Relaxed structures from a DFT study of Br2 adsorbed on bare CoSi2(111), ending in a Si-Co-Si trilayer

They can include metastable forms and reference structures, such as a clean host or a free molecule. Learned potentials proposed many of the starting structures, and made any amorphous part.

A slab (Br2Co27Si54), relaxed in r2SCAN+rVV10 with the first 27 atoms held:
83
Lattice="11.2586 0 0 -5.6293 9.7502 0 0 0 25" pbc="T T F"
Si 0 0 5
Si 3.753 0 5
Si 7.506 0 5
Si -1.876 3.25 5
Si 1.876 3.25 5
Si 5.629 3.25 5
Si -3.753 6.5 5
Si 0 6.5 5
Si 3.753 6.5 5
Co 0 2.167 5.766
Co 3.753 2.167 5.766
Co 7.506 2.167 5.766
Co -1.876 5.417 5.766
Co 1.876 5.417 5.766
Co 5.629 5.417 5.766
Co -3.753 8.667 5.766
Co 0 8.667 5.766
Co 3.753 8.667 5.766
Si 1.876 1.083 6.532
Si 5.629 1.083 6.532
Si 9.382 1.083 6.532
Si 0 4.333 6.532
Si 3.753 4.333 6.532
Si 7.506 4.333 6.532
Si -1.876 7.583 6.532
Si 1.876 7.583 6.532
Si 5.629 7.583 6.532
Si 0.001 2.186 8.034
Si 3.764 2.197 8.042
Si 7.505 2.172 8.028
Si -1.869 5.401 8.038
Si 1.881 5.409 8.031
Si 5.63 5.403 8.04
Si -3.751 8.651 8.047
Si 0.024 8.652 8.048
Si 3.744 8.655 8.042
Co 1.884 1.093 8.833
Co 5.64 1.091 8.819
Co 9.377 1.086 8.822
Co 0.008 4.335 8.843
Co 7.511 4.319 8.829
Co 3.757 4.352 8.869
Co -1.864 7.572 8.859
Co 1.898 7.559 8.874
Co 5.618 7.57 8.891
Si -0.002 0.013 9.493
Si 3.765 0.007 9.514
Si -1.867 3.259 9.62
Si 1.883 3.26 9.639
Si 5.634 3.252 9.63
Si 7.515 6.478 9.575
Si 1.881 9.744 9.579
Si 0.016 6.485 9.651
Si 3.75 6.482 9.709
Si 1.889 1.082 11.137
Si 5.66 1.089 11.099
Si 9.366 1.139 11.097
Si 0.004 4.319 11.124
Si 7.524 4.291 11.106
Si 3.756 4.333 11.159
Si -1.856 7.538 11.172
Si 5.613 7.531 11.203
Si 1.897 7.555 11.163
Co 5.613 9.746 11.742
Co 7.511 6.466 11.847
Co -1.849 9.741 11.768
Co 7.518 0.007 11.863
Co -1.872 3.247 11.933
Co 5.637 3.222 11.937
Co 1.889 3.218 11.95
Co 0.02 6.488 11.969
Co 3.75 6.45 12.101
Si 3.77 2.138 12.52
Si -0.008 2.157 12.523
Si 5.707 5.338 12.544
Si -3.745 8.665 12.493
Si 0.019 8.672 12.498
Si 3.752 8.744 12.472
Si 7.518 2.159 12.591
Si 1.809 5.334 12.597
Si -1.868 5.395 12.585
Br 3.793 7.461 14.422
Br -3.686 8.818 14.745

A slab (Br2Co27Si54), relaxed in r2SCAN+rVV10 with the first 27 atoms held:
83
Lattice="11.2586 0 0 -5.6293 9.7502 0 0 0 25" pbc="T T F"
Si 0 0 5
Si 3.753 0 5
Si 7.506 0 5
Si -1.876 3.25 5
Si 1.876 3.25 5
Si 5.629 3.25 5
Si -3.753 6.5 5
Si 0 6.5 5
Si 3.753 6.5 5
Co 0 2.167 5.766
Co 3.753 2.167 5.766
Co 7.506 2.167 5.766
Co -1.876 5.417 5.766
Co 1.876 5.417 5.766
Co 5.629 5.417 5.766
Co -3.753 8.667 5.766
Co 0 8.667 5.766
Co 3.753 8.667 5.766
Si 1.876 1.083 6.532
Si 5.629 1.083 6.532
Si 9.382 1.083 6.532
Si 0 4.333 6.532
Si 3.753 4.333 6.532
Si 7.506 4.333 6.532
Si -1.876 7.583 6.532
Si 1.876 7.583 6.532
Si 5.629 7.583 6.532
Si 0.02 2.156 8.037
Si 3.74 2.168 8.036
Si 7.501 2.172 8.047
Si -1.875 5.429 8.042
Si 1.884 5.415 8.029
Si 5.623 5.423 8.04
Si 3.779 8.643 8.043
Si -3.754 8.665 8.031
Si -0.017 8.651 8.048
Co 1.883 1.074 8.842
Co 9.394 1.07 8.838
Co 0.011 4.335 8.826
Co 3.744 4.336 8.826
Co 1.888 7.571 8.821
Co 5.622 1.078 8.854
Co 7.508 4.35 8.887
Co -1.897 7.575 8.874
Co 5.652 7.572 8.868
Si -1.858 3.245 9.501
Si 1.882 9.736 9.52
Si 1.889 3.236 9.62
Si 5.614 3.254 9.566
Si 0.004 6.499 9.583
Si 3.764 6.495 9.629
Si -5.612 9.739 9.64
Si -1.885 9.742 9.649
Si -3.755 6.511 9.708
Si 1.882 1.085 11.123
Si 9.395 1.071 11.142
Si 0.075 4.316 11.101
Si 3.726 4.335 11.104
Si 1.885 7.551 11.101
Si 5.604 1.08 11.166
Si 7.496 4.37 11.198
Si -1.891 7.576 11.161
Si 5.647 7.578 11.159
Co -1.851 3.261 11.755
Co 5.618 3.257 11.835
Co 1.874 9.726 11.776
Co 1.89 3.245 11.932
Co 0.017 6.483 11.868
Co 3.743 6.502 11.935
Co 11.244 0.001 11.952
Co -1.876 9.737 11.966
Co 7.482 6.523 12.098
Si 0.013 2.174 12.529
Si 7.516 2.158 12.493
Si -1.794 5.376 12.479
Si 5.539 5.382 12.535
Si 0.01 8.643 12.503
Si 3.737 8.662 12.522
Si 3.747 2.168 12.579
Si 1.878 5.406 12.592
Si -3.772 8.762 12.592
Br -2.935 5.986 14.424
Br 7.6 2.04 14.746

A slab (Br2Co27Si54), relaxed in r2SCAN+rVV10 with the first 27 atoms held:
83
Lattice="11.2586 0 0 -5.6293 9.7502 0 0 0 25" pbc="T T F"
Si 0 0 5
Si 3.753 0 5
Si 7.506 0 5
Si -1.876 3.25 5
Si 1.876 3.25 5
Si 5.629 3.25 5
Si -3.753 6.5 5
Si 0 6.5 5
Si 3.753 6.5 5
Co 0 2.167 5.766
Co 3.753 2.167 5.766
Co 7.506 2.167 5.766
Co -1.876 5.417 5.766
Co 1.876 5.417 5.766
Co 5.629 5.417 5.766
Co -3.753 8.667 5.766
Co 0 8.667 5.766
Co 3.753 8.667 5.766
Si 1.876 1.083 6.532
Si 5.629 1.083 6.532
Si 9.382 1.083 6.532
Si 0 4.333 6.532
Si 3.753 4.333 6.532
Si 7.506 4.333 6.532
Si -1.876 7.583 6.532
Si 1.876 7.583 6.532
Si 5.629 7.583 6.532
Si 3.748 2.167 8.038
Si 7.519 2.168 8.038
Si -1.865 5.415 8.037
Si 1.873 5.412 8.037
Si 5.634 5.42 8.035
Si -3.741 8.657 8.042
Si 0.005 8.657 8.033
Si 3.751 8.657 8.042
Si 0.004 2.168 8.055
Co 5.634 1.079 8.817
Co 3.748 4.336 8.827
Co 7.519 4.336 8.826
Co -1.857 7.575 8.85
Co 1.867 7.573 8.849
Co 5.634 7.588 8.843
Co 1.887 1.071 8.862
Co 9.38 1.071 8.861
Co 0.003 4.347 8.877
Si -1.869 3.244 9.644
Si 1.876 3.245 9.645
Si 5.633 3.264 9.593
Si -3.746 6.502 9.633
Si 3.756 6.501 9.634
Si -1.859 9.739 9.642
Si 1.868 9.738 9.641
Si 0.003 0.002 9.66
Si 0.005 6.499 9.7
Si 5.637 1.157 11.066
Si 3.774 4.333 11.111
Si 7.503 4.332 11.108
Si -1.887 7.56 11.131
Si 1.903 7.559 11.13
Si 5.637 7.573 11.141
Si 1.946 1.029 11.172
Si 9.329 1.03 11.169
Si 0.009 4.379 11.191
Co 1.884 3.215 11.94
Co 9.39 3.215 11.939
Co 5.639 3.272 11.887
Co -3.753 6.499 11.927
Co 3.767 6.501 11.928
Co 0.007 6.572 12.049
Co -5.622 9.745 11.957
Co -1.702 9.689 11.987
Co 1.716 9.688 11.986
Si 0.006 2.148 12.566
Si 3.781 2.16 12.572
Si 7.49 2.157 12.572
Si -1.945 5.355 12.557
Si 1.957 5.355 12.556
Si 5.632 5.416 12.622
Si -3.709 8.682 12.603
Si 3.717 8.684 12.602
Si 0.01 9.457 13.517
Br 0.004 7.256 14.443
Br 5.637 0.798 15.504

A slab (Br2Co27Si54), relaxed in r2SCAN+rVV10 with the first 27 atoms held:
83
Lattice="11.2586 0 0 -5.6293 9.7502 0 0 0 25" pbc="T T F"
Si 0 0 5
Si 3.753 0 5
Si 7.506 0 5
Si -1.876 3.25 5
Si 1.876 3.25 5
Si 5.629 3.25 5
Si -3.753 6.5 5
Si 0 6.5 5
Si 3.753 6.5 5
Co 0 2.167 5.766
Co 3.753 2.167 5.766
Co 7.506 2.167 5.766
Co -1.876 5.417 5.766
Co 1.876 5.417 5.766
Co 5.629 5.417 5.766
Co -3.753 8.667 5.766
Co 0 8.667 5.766
Co 3.753 8.667 5.766
Si 1.876 1.083 6.532
Si 5.629 1.083 6.532
Si 9.382 1.083 6.532
Si 0 4.333 6.532
Si 3.753 4.333 6.532
Si 7.506 4.333 6.532
Si -1.876 7.583 6.532
Si 1.876 7.583 6.532
Si 5.629 7.583 6.532
Si 0.004 2.175 8.028
Si 3.735 2.185 8.047
Si 7.536 2.163 8.039
Si -1.873 5.4 8.033
Si 1.881 5.415 8.031
Si 5.625 5.429 8.045
Si 0.021 8.661 8.046
Si 3.761 8.668 8.037
Si -3.77 8.661 8.05
Co 5.64 1.097 8.812
Co 0.005 4.333 8.825
Co 7.508 4.324 8.825
Co -1.874 7.575 8.826
Co 1.855 1.078 8.857
Co 9.416 1.075 8.857
Co 3.751 4.351 8.861
Co 1.903 7.572 8.859
Co 5.614 7.593 8.905
Si 3.759 0.004 9.544
Si 7.516 0.003 9.584
Si -1.868 3.255 9.622
Si 1.876 3.253 9.637
Si 5.631 3.258 9.627
Si 0.015 6.491 9.618
Si 7.51 6.49 9.598
Si 3.757 6.491 9.707
Si 5.628 9.749 9.711
Si 1.872 1.067 11.143
Si 5.647 1.099 11.099
Si 9.407 1.126 11.14
Si -0.005 4.335 11.097
Si 7.518 4.327 11.106
Si -1.822 7.541 11.108
Si 1.888 7.575 11.145
Si 3.755 4.338 11.152
Si 5.62 7.594 11.203
Co -1.848 9.737 11.813
Co 7.512 0.026 11.863
Co 1.888 3.221 11.938
Co 5.63 3.242 11.931
Co -1.882 3.27 11.929
Co -3.738 6.509 11.885
Co 0.024 6.495 11.928
Co 11.237 0.024 12.095
Co 3.748 6.465 12.073
Si 3.768 2.137 12.543
Si 5.714 5.366 12.545
Si -3.645 8.639 12.512
Si 0.007 8.673 12.528
Si 3.68 8.722 12.541
Si 7.503 2.182 12.581
Si -0.015 2.278 12.574
Si 1.798 5.336 12.569
Si -1.868 5.427 12.595
Br 3.613 7.308 14.439
Br -4.745 9.451 14.419

A slab (Br2Co27Si54), relaxed in r2SCAN+rVV10 with the first 27 atoms held:
83
Lattice="11.2586 0 0 -5.6293 9.7502 0 0 0 25" pbc="T T F"
Si 0 0 5
Si 3.753 0 5
Si 7.506 0 5
Si -1.876 3.25 5
Si 1.876 3.25 5
Si 5.629 3.25 5
Si -3.753 6.5 5
Si 0 6.5 5
Si 3.753 6.5 5
Co 0 2.167 5.766
Co 3.753 2.167 5.766
Co 7.506 2.167 5.766
Co -1.876 5.417 5.766
Co 1.876 5.417 5.766
Co 5.629 5.417 5.766
Co -3.753 8.667 5.766
Co 0 8.667 5.766
Co 3.753 8.667 5.766
Si 1.876 1.083 6.532
Si 5.629 1.083 6.532
Si 9.382 1.083 6.532
Si 0 4.333 6.532
Si 3.753 4.333 6.532
Si 7.506 4.333 6.532
Si -1.876 7.583 6.532
Si 1.876 7.583 6.532
Si 5.629 7.583 6.532
Si -0.003 2.163 8.038
Si 3.749 2.154 8.041
Si 7.522 2.159 8.043
Si -1.878 5.417 8.039
Si 1.876 5.415 8.043
Si 5.645 5.425 8.046
Si -3.761 8.669 8.033
Si 0.013 8.672 8.031
Si 3.758 8.691 8.037
Co 5.635 1.079 8.833
Co 3.764 4.331 8.829
Co -1.872 7.588 8.818
Co 1.89 7.589 8.826
Co 5.624 7.604 8.848
Co 1.86 1.072 8.862
Co 9.402 1.092 8.893
Co -0.015 4.325 8.857
Co 7.524 4.324 8.858
Si 3.759 0.008 9.62
Si 7.51 0.001 9.638
Si 1.881 3.25 9.585
Si 5.636 3.245 9.627
Si -3.749 6.506 9.59
Si 0.006 6.51 9.582
Si 3.757 6.502 9.627
Si -1.873 3.245 9.697
Si 5.63 9.743 9.702
Si 1.883 1.072 11.147
Si 5.631 1.075 11.116
Si 3.77 4.332 11.117
Si 7.526 4.328 11.15
Si -0.008 4.385 11.138
Si -1.857 7.633 11.087
Si 1.882 7.58 11.106
Si 5.63 7.588 11.136
Si 9.402 1.091 11.187
Co 3.756 0.023 11.931
Co 1.875 3.27 11.865
Co 5.64 3.259 11.926
Co -3.745 6.505 11.869
Co -0.003 6.536 11.873
Co 3.765 6.488 11.929
Co 1.892 9.748 11.942
Co -1.861 3.243 12.058
Co 5.637 9.701 12.073
Si 0.066 2.198 12.503
Si -1.873 5.53 12.544
Si -3.666 8.611 12.541
Si 7.431 2.125 12.555
Si 3.765 2.19 12.572
Si 1.873 5.435 12.55
Si 5.638 5.413 12.567
Si 3.68 8.597 12.567
Si 0.001 8.684 12.593
Br 0.04 0.852 14.431
Br -1.87 4.107 14.423

A slab (Br2Co27Si54), relaxed in r2SCAN+rVV10 with the first 27 atoms held:
83
Lattice="11.2586 0 0 -5.6293 9.7502 0 0 0 25" pbc="T T F"
Si 0 0 5
Si 3.753 0 5
Si 7.506 0 5
Si -1.876 3.25 5
Si 1.876 3.25 5
Si 5.629 3.25 5
Si -3.753 6.5 5
Si 0 6.5 5
Si 3.753 6.5 5
Co 0 2.167 5.766
Co 3.753 2.167 5.766
Co 7.506 2.167 5.766
Co -1.876 5.417 5.766
Co 1.876 5.417 5.766
Co 5.629 5.417 5.766
Co -3.753 8.667 5.766
Co 0 8.667 5.766
Co 3.753 8.667 5.766
Si 1.876 1.083 6.532
Si 5.629 1.083 6.532
Si 9.382 1.083 6.532
Si 0 4.333 6.532
Si 3.753 4.333 6.532
Si 7.506 4.333 6.532
Si -1.876 7.583 6.532
Si 1.876 7.583 6.532
Si 5.629 7.583 6.532
Si 0.017 2.17 8.046
Si 3.753 2.153 8.034
Si 7.496 2.163 8.041
Si -1.874 5.43 8.043
Si 1.877 5.41 8.039
Si 5.642 5.421 8.032
Si -3.728 8.654 8.037
Si -0.003 8.662 8.038
Si 3.753 8.662 8.043
Co 1.894 1.061 8.848
Co 9.389 1.087 8.829
Co 3.762 4.329 8.818
Co 7.508 4.333 8.833
Co 5.645 7.586 8.826
Co 5.614 1.069 8.861
Co 0.003 4.347 8.858
Co -1.856 7.59 8.894
Co 1.864 7.569 8.856
Si 1.886 3.243 9.588
Si 5.642 3.244 9.619
Si -1.875 3.251 9.627
Si -3.746 6.496 9.638
Si 3.768 6.495 9.58
Si -5.624 9.747 9.628
Si 1.881 9.749 9.584
Si 0.001 6.498 9.695
Si -1.878 9.747 9.702
Si 1.885 1.068 11.137
Si 5.629 1.083 11.146
Si 9.395 1.086 11.117
Si 0.01 4.342 11.149
Si 3.811 4.313 11.087
Si 7.505 4.326 11.115
Si 1.921 7.539 11.137
Si 5.635 7.578 11.107
Si -1.856 7.586 11.187
Co -0.002 0.007 11.931
Co -1.86 3.245 11.927
Co 1.887 3.244 11.867
Co 5.654 3.232 11.931
Co -3.743 6.505 11.942
Co 3.785 6.47 11.87
Co 1.896 9.73 11.865
Co 3.719 0.021 12.073
Co 0.005 6.508 12.056
Si 3.75 2.264 12.541
Si 1.976 5.356 12.54
Si 3.769 8.648 12.55
Si 0.062 8.701 12.502
Si 0.003 2.171 12.566
Si 7.534 2.16 12.572
Si -1.947 5.365 12.554
Si 5.646 5.404 12.592
Si -3.848 8.631 12.568
Br 0.748 6.068 14.421
Br -1.116 9.35 14.431

A slab (Br2Co27Si54), relaxed in r2SCAN+rVV10 with the first 27 atoms held:
83
Lattice="11.2586 0 0 -5.6293 9.7502 0 0 0 25" pbc="T T F"
Si 0 0 5
Si 3.753 0 5
Si 7.506 0 5
Si -1.876 3.25 5
Si 1.876 3.25 5
Si 5.629 3.25 5
Si -3.753 6.5 5
Si 0 6.5 5
Si 3.753 6.5 5
Co 0 2.167 5.766
Co 3.753 2.167 5.766
Co 7.506 2.167 5.766
Co -1.876 5.417 5.766
Co 1.876 5.417 5.766
Co 5.629 5.417 5.766
Co -3.753 8.667 5.766
Co 0 8.667 5.766
Co 3.753 8.667 5.766
Si 1.876 1.083 6.532
Si 5.629 1.083 6.532
Si 9.382 1.083 6.532
Si 0 4.333 6.532
Si 3.753 4.333 6.532
Si 7.506 4.333 6.532
Si -1.876 7.583 6.532
Si 1.876 7.583 6.532
Si 5.629 7.583 6.532
Si -0.011 2.17 8.046
Si 3.768 2.162 8.041
Si 7.51 2.152 8.034
Si -1.874 5.409 8.039
Si 1.879 5.429 8.042
Si 5.623 5.42 8.031
Si -3.747 8.661 8.043
Si 0.007 8.66 8.038
Si 3.733 8.653 8.037
Co 1.876 1.086 8.829
Co 9.372 1.062 8.848
Co 3.758 4.333 8.833
Co 7.503 4.328 8.818
Co 5.621 7.585 8.826
Co 5.651 1.067 8.862
Co 0.003 4.347 8.858
Co -1.857 7.567 8.857
Co 1.862 7.589 8.893
Si 5.624 3.243 9.619
Si 9.379 3.243 9.59
Si 1.881 3.25 9.627
Si 3.753 6.495 9.637
Si 7.498 6.494 9.581
Si -1.875 9.748 9.586
Si 5.63 9.746 9.627
Si 0.006 6.498 9.697
Si 1.886 9.746 9.702
Si 1.878 1.084 11.117
Si 5.642 1.081 11.146
Si 9.386 1.067 11.136
Si 0.002 4.34 11.15
Si 3.767 4.325 11.116
Si 7.46 4.311 11.086
Si -1.91 7.537 11.139
Si 5.636 7.576 11.107
Si 1.867 7.584 11.187
Co 0.011 0.006 11.929
Co 1.87 3.244 11.925
Co 5.614 3.229 11.931
Co 9.38 3.243 11.869
Co 3.752 6.504 11.94
Co 7.483 6.468 11.872
Co -1.887 9.727 11.867
Co 7.549 0.02 12.073
Co 0.004 6.507 12.059
Si 7.515 2.262 12.542
Si -1.972 5.353 12.545
Si -0.055 8.7 12.503
Si 0.003 2.169 12.566
Si 3.731 2.158 12.573
Si 1.954 5.364 12.553
Si 5.617 5.402 12.593
Si -3.764 8.645 12.552
Si 3.853 8.631 12.566
Br -0.738 6.065 14.422
Br 1.128 9.345 14.431

A slab (Br2Co27Si54), relaxed in r2SCAN+rVV10 with the first 27 atoms held:
83
Lattice="11.2586 0 0 -5.6293 9.7502 0 0 0 25" pbc="T T F"
Si 0 0 5
Si 3.753 0 5
Si 7.506 0 5
Si -1.876 3.25 5
Si 1.876 3.25 5
Si 5.629 3.25 5
Si -3.753 6.5 5
Si 0 6.5 5
Si 3.753 6.5 5
Co 0 2.167 5.766
Co 3.753 2.167 5.766
Co 7.506 2.167 5.766
Co -1.876 5.417 5.766
Co 1.876 5.417 5.766
Co 5.629 5.417 5.766
Co -3.753 8.667 5.766
Co 0 8.667 5.766
Co 3.753 8.667 5.766
Si 1.876 1.083 6.532
Si 5.629 1.083 6.532
Si 9.382 1.083 6.532
Si 0 4.333 6.532
Si 3.753 4.333 6.532
Si 7.506 4.333 6.532
Si -1.876 7.583 6.532
Si 1.876 7.583 6.532
Si 5.629 7.583 6.532
Si 0.005 2.174 8.028
Si 3.736 2.185 8.047
Si 7.536 2.163 8.039
Si -1.873 5.4 8.033
Si 1.881 5.415 8.031
Si 5.625 5.428 8.044
Si 0.022 8.661 8.046
Si 3.761 8.668 8.037
Si -3.77 8.66 8.05
Co 5.64 1.097 8.812
Co 0.005 4.332 8.826
Co 7.508 4.324 8.825
Co -1.874 7.575 8.826
Co 1.855 1.077 8.857
Co 9.416 1.075 8.857
Co 3.751 4.351 8.862
Co 1.903 7.572 8.859
Co 5.614 7.592 8.905
Si 3.76 0.004 9.543
Si 7.517 0.002 9.582
Si -1.868 3.255 9.622
Si 1.876 3.253 9.637
Si 5.631 3.257 9.626
Si 0.015 6.49 9.617
Si 7.51 6.489 9.598
Si 3.756 6.49 9.707
Si 5.629 9.748 9.711
Si 1.872 1.067 11.143
Si 5.647 1.099 11.099
Si 9.408 1.125 11.14
Si -0.004 4.334 11.097
Si 7.519 4.326 11.107
Si -1.821 7.54 11.108
Si 1.889 7.574 11.144
Si 3.756 4.338 11.152
Si 5.621 7.593 11.202
Co -1.848 9.736 11.812
Co 7.513 0.026 11.861
Co 1.888 3.22 11.938
Co 5.631 3.242 11.931
Co -1.881 3.269 11.929
Co -3.738 6.508 11.885
Co 0.025 6.494 11.928
Co 11.238 0.023 12.093
Co 3.748 6.465 12.072
Si 3.768 2.136 12.542
Si 5.714 5.365 12.544
Si -3.645 8.639 12.511
Si 0.008 8.673 12.526
Si 3.68 8.722 12.541
Si 7.504 2.18 12.58
Si -0.014 2.276 12.573
Si 1.799 5.335 12.569
Si -1.867 5.426 12.594
Br 3.614 7.307 14.439
Br -4.745 9.448 14.419

A slab (Br2Co27Si54), relaxed in r2SCAN+rVV10 with the first 27 atoms held:
83
Lattice="11.2586 0 0 -5.6293 9.7502 0 0 0 25" pbc="T T F"
Si 0 0 5
Si 3.753 0 5
Si 7.506 0 5
Si -1.876 3.25 5
Si 1.876 3.25 5
Si 5.629 3.25 5
Si -3.753 6.5 5
Si 0 6.5 5
Si 3.753 6.5 5
Co 0 2.167 5.766
Co 3.753 2.167 5.766
Co 7.506 2.167 5.766
Co -1.876 5.417 5.766
Co 1.876 5.417 5.766
Co 5.629 5.417 5.766
Co -3.753 8.667 5.766
Co 0 8.667 5.766
Co 3.753 8.667 5.766
Si 1.876 1.083 6.532
Si 5.629 1.083 6.532
Si 9.382 1.083 6.532
Si 0 4.333 6.532
Si 3.753 4.333 6.532
Si 7.506 4.333 6.532
Si -1.876 7.583 6.532
Si 1.876 7.583 6.532
Si 5.629 7.583 6.532
Si 0.008 2.158 8.028
Si 3.743 2.172 8.032
Si -1.875 5.409 8.037
Si 1.865 5.392 8.039
Si 5.648 5.414 8.045
Si -3.751 8.664 8.031
Si -0.01 8.651 8.045
Si 3.783 8.672 8.048
Si 7.515 2.183 8.05
Co 1.88 1.08 8.825
Co 5.627 1.085 8.823
Co 3.752 4.335 8.825
Co 1.891 7.568 8.812
Co 9.394 1.103 8.859
Co -0.017 4.309 8.857
Co 7.529 4.341 8.906
Co -1.892 7.566 8.858
Co 5.653 7.575 8.862
Si 1.882 9.744 9.549
Si 1.884 3.241 9.623
Si 5.626 3.25 9.6
Si 0.004 6.489 9.583
Si 3.766 6.494 9.627
Si -5.619 9.748 9.637
Si -1.884 9.742 9.616
Si -1.868 3.25 9.711
Si 7.504 6.5 9.707
Si 1.893 1.087 11.097
Si 5.581 1.056 11.105
Si 9.384 1.095 11.146
Si 0.037 4.291 11.14
Si 3.755 4.324 11.106
Si -1.876 7.577 11.143
Si 1.896 7.561 11.1
Si 7.532 4.335 11.204
Si 5.647 7.578 11.153
Co 1.862 9.731 11.82
Co 11.239 0.003 11.939
Co 1.906 3.244 11.929
Co 5.641 3.231 11.888
Co 0.03 6.482 11.862
Co 3.756 6.502 11.931
Co -1.881 9.732 11.926
Co -1.835 3.257 12.095
Co 7.49 6.521 12.073
Si 7.436 2.085 12.518
Si 5.551 5.367 12.547
Si -1.783 5.453 12.539
Si 0.008 8.657 12.528
Si 3.728 8.668 12.545
Si 0.11 2.124 12.572
Si 3.763 2.153 12.594
Si 1.897 5.411 12.579
Si -3.774 8.775 12.569
Br 8.693 2.638 14.422
Br -2.971 6.222 14.439

A slab (Br2Co27Si54), relaxed in r2SCAN+rVV10 with the first 27 atoms held:
83
Lattice="11.2586 0 0 -5.6293 9.7502 0 0 0 25" pbc="T T F"
Si 0 0 5
Si 3.753 0 5
Si 7.506 0 5
Si -1.876 3.25 5
Si 1.876 3.25 5
Si 5.629 3.25 5
Si -3.753 6.5 5
Si 0 6.5 5
Si 3.753 6.5 5
Co 0 2.167 5.766
Co 3.753 2.167 5.766
Co 7.506 2.167 5.766
Co -1.876 5.417 5.766
Co 1.876 5.417 5.766
Co 5.629 5.417 5.766
Co -3.753 8.667 5.766
Co 0 8.667 5.766
Co 3.753 8.667 5.766
Si 1.876 1.083 6.532
Si 5.629 1.083 6.532
Si 9.382 1.083 6.532
Si 0 4.333 6.532
Si 3.753 4.333 6.532
Si 7.506 4.333 6.532
Si -1.876 7.583 6.532
Si 1.876 7.583 6.532
Si 5.629 7.583 6.532
Si 7.511 2.149 8.046
Si 0.024 2.15 8.037
Si 3.743 2.157 8.043
Si -1.872 5.418 8.044
Si 1.879 5.402 8.032
Si 5.627 5.426 8.041
Si -3.75 8.672 8.038
Si 0.007 8.669 8.039
Si 3.764 8.673 8.034
Co 9.41 1.079 8.848
Co 0.006 4.317 8.827
Co 3.754 4.331 8.834
Co 7.506 4.325 8.83
Co 1.884 7.577 8.819
Co 1.881 1.062 8.893
Co 5.62 1.074 8.858
Co -1.87 7.601 8.856
Co 5.634 7.603 8.861
Si -1.871 3.246 9.629
Si 1.883 3.245 9.639
Si 5.629 3.247 9.628
Si -3.75 6.496 9.582
Si 0.012 6.489 9.58
Si 3.765 6.492 9.62
Si 1.888 9.745 9.587
Si 0.002 0.003 9.701
Si 3.755 0 9.696
Si 5.627 1.07 11.149
Si 9.4 1.082 11.137
Si 0.008 4.33 11.108
Si 3.759 4.337 11.116
Si 7.51 4.32 11.117
Si 1.923 7.543 11.088
Si -1.815 7.567 11.137
Si 5.629 7.583 11.145
Si 1.886 1.063 11.186
Co 1.877 3.237 11.943
Co 5.642 3.238 11.928
Co 9.375 3.247 11.932
Co -3.725 6.492 11.863
Co 0.042 6.487 11.87
Co 3.782 6.487 11.932
Co 1.887 9.742 11.867
Co 11.223 0.018 12.074
Co -1.88 9.741 12.057
Si -1.851 5.411 12.549
Si -3.751 8.595 12.5
Si 0.103 8.61 12.54
Si 3.668 8.62 12.542
Si 7.504 2.161 12.567
Si -0.016 2.265 12.57
Si 3.763 2.253 12.557
Si 1.897 5.408 12.593
Si 5.65 5.396 12.572
Br -4.9 9.289 14.431
Br -1.126 9.318 14.422

A slab (Br2Co27Si54), relaxed in rev-vdW-DF2 with the first 27 atoms held:
83
Lattice="11.3464 0 0 -5.6732 9.8263 0 0 0 25.195" pbc="T T F"
Si 0 0 5.039
Si 3.782 0 5.039
Si 7.564 0 5.039
Si -1.891 3.275 5.039
Si 1.891 3.275 5.039
Si 5.673 3.275 5.039
Si -3.782 6.551 5.039
Si 0 6.551 5.039
Si 3.782 6.551 5.039
Co 0 2.184 5.811
Co 3.782 2.184 5.811
Co 7.565 2.184 5.811
Co -1.891 5.459 5.811
Co 1.891 5.459 5.811
Co 5.673 5.459 5.811
Co -3.782 8.735 5.811
Co 0 8.735 5.811
Co 3.782 8.735 5.811
Si 1.891 1.091 6.583
Si 5.673 1.091 6.583
Si 9.455 1.091 6.583
Si 0 4.367 6.583
Si 3.782 4.367 6.583
Si 7.564 4.367 6.583
Si -1.891 7.642 6.583
Si 1.891 7.642 6.583
Si 5.673 7.642 6.583
Si 0.016 2.189 8.107
Si 3.781 2.169 8.095
Si 7.555 2.179 8.103
Si -1.887 5.473 8.105
Si 1.893 5.451 8.1
Si 5.686 5.464 8.093
Si -3.757 8.723 8.099
Si -0.001 8.728 8.1
Si 3.782 8.73 8.105
Co 1.905 1.07 8.921
Co 5.658 1.077 8.933
Co 9.463 1.097 8.9
Co 0.004 4.381 8.933
Co 3.792 4.361 8.887
Co 7.567 4.368 8.905
Co 1.88 7.625 8.927
Co 5.689 7.647 8.9
Co -1.87 7.649 8.968
Si -1.889 3.277 9.717
Si 1.901 3.268 9.683
Si 5.686 3.269 9.704
Si -3.776 6.547 9.727
Si 3.798 6.544 9.674
Si -5.669 9.823 9.72
Si 1.896 9.823 9.679
Si 0.002 6.55 9.786
Si -1.894 9.825 9.789
Si 1.895 1.082 11.229
Si 5.67 1.092 11.238
Si 9.462 1.092 11.208
Si 3.842 4.346 11.172
Si 0.01 4.382 11.246
Si 7.563 4.361 11.208
Si 1.938 7.596 11.226
Si 5.672 7.637 11.202
Si -1.872 7.649 11.282
Co 11.339 0.009 12.041
Co -1.876 3.27 12.034
Co 1.9 3.274 11.983
Co 5.702 3.257 12.033
Co 3.813 6.519 11.986
Co -3.774 6.557 12.049
Co 1.91 9.804 11.978
Co 3.74 0.027 12.168
Co 0.002 6.567 12.159
Si 0.062 8.775 12.629
Si 0.001 2.189 12.706
Si 7.59 2.172 12.714
Si 3.781 2.288 12.678
Si -1.964 5.406 12.688
Si 1.995 5.398 12.682
Si 5.686 5.444 12.73
Si -3.882 8.701 12.7
Si 3.792 8.715 12.699
Br 0.701 6.138 14.559
Br -1.174 9.443 14.562
